Relaxed structures: CaScSb

Films of CaScSb were cut with (001) or (100) faces. Each has the bulk's composition, and bare surfaces. Indices refer to the conventional cell of the ordered crystal (I4/mmm). The in-plane lattice was held at the bulk's, and all atoms relaxed.

The (001) surface of CaScSb (I4/mmm), 16.0 Å film, relaxed in r2SCAN (VASP):
12
Lattice="4.5348 0 0 0 4.5348 0 0 0 26.539" pbc="T T F"
Ca 2.267 2.267 6.535
Sb 0 0 7.111
Sc 2.267 0 9.217
Sc 0 2.267 9.217
Sb 0 0 11.294
Ca 2.267 2.267 11.997
Ca 0 0 14.542
Sb 2.267 2.267 15.245
Sc 2.267 0 17.322
Sc 0 2.267 17.322
Sb 2.267 2.267 19.428
Ca 0 0 20.004

The (001) surface of CaScSb (I4/mmm), 16.0 Å film, relaxed in PBEsol (VASP):
12
Lattice="4.4653 0 0 0 4.4653 0 0 0 26.539" pbc="T T F"
Ca 2.233 2.233 6.563
Sb 0 0 7.157
Sc 2.233 0 9.242
Sc 0 2.233 9.242
Sb 0 0 11.303
Ca 2.233 2.233 12.013
Ca 0 0 14.526
Sb 2.233 2.233 15.236
Sc 2.233 0 17.297
Sc 0 2.233 17.297
Sb 2.233 2.233 19.382
Ca 0 0 19.976

The (100) surface of CaScSb (I4/mmm), 8.9 Å film, relaxed in r2SCAN (VASP):
24
Lattice="4.5348 0 0 0 16.1681 0 0 0 19.6877" pbc="T T F"
Ca 2.267 5.184 6.358
Sc 0 8.084 6.356
Ca 2.267 10.984 6.358
Sc 0 0 6.466
Sb 2.267 1.991 6.605
Sb 2.267 14.177 6.605
Sc 2.267 8.084 8.547
Sb 0 6.022 8.576
Sb 0 10.146 8.576
Ca 0 2.748 8.749
Ca 0 13.42 8.749
Sc 2.267 0 8.857
Sc 0 8.084 10.831
Ca 2.267 5.336 10.939
Ca 2.267 10.832 10.939
Sc 0 0 11.141
Sb 2.267 2.062 11.112
Sb 2.267 14.106 11.112
Sb 0 6.093 13.082
Sb 0 10.075 13.082
Sc 2.267 8.084 13.222
Sc 2.267 0 13.331
Ca 0 2.9 13.33
Ca 0 13.268 13.33

The (100) surface of CaScSb (I4/mmm), 8.9 Å film, relaxed in PBEsol (VASP):
24
Lattice="4.4653 0 0 0 16.0632 0 0 0 19.6877" pbc="T T F"
Ca 2.233 5.145 6.431
Sc 0 8.032 6.425
Ca 2.233 10.918 6.431
Sc 0 0 6.521
Sb 2.233 1.977 6.644
Sb 2.233 14.086 6.644
Sb 0 5.983 8.593
Sc 2.233 8.032 8.572
Sb 0 10.08 8.593
Ca 0 2.736 8.772
Ca 0 13.327 8.772
Sc 2.233 0 8.872
Sc 0 8.032 10.816
Ca 2.233 5.296 10.916
Ca 2.233 10.767 10.916
Sc 0 0 11.116
Sb 2.233 2.049 11.095
Sb 2.233 14.014 11.095
Sb 0 6.054 13.043
Sb 0 10.009 13.043
Sc 2.233 8.032 13.166
Sc 2.233 0 13.263
Ca 0 2.886 13.257
Ca 0 13.177 13.257
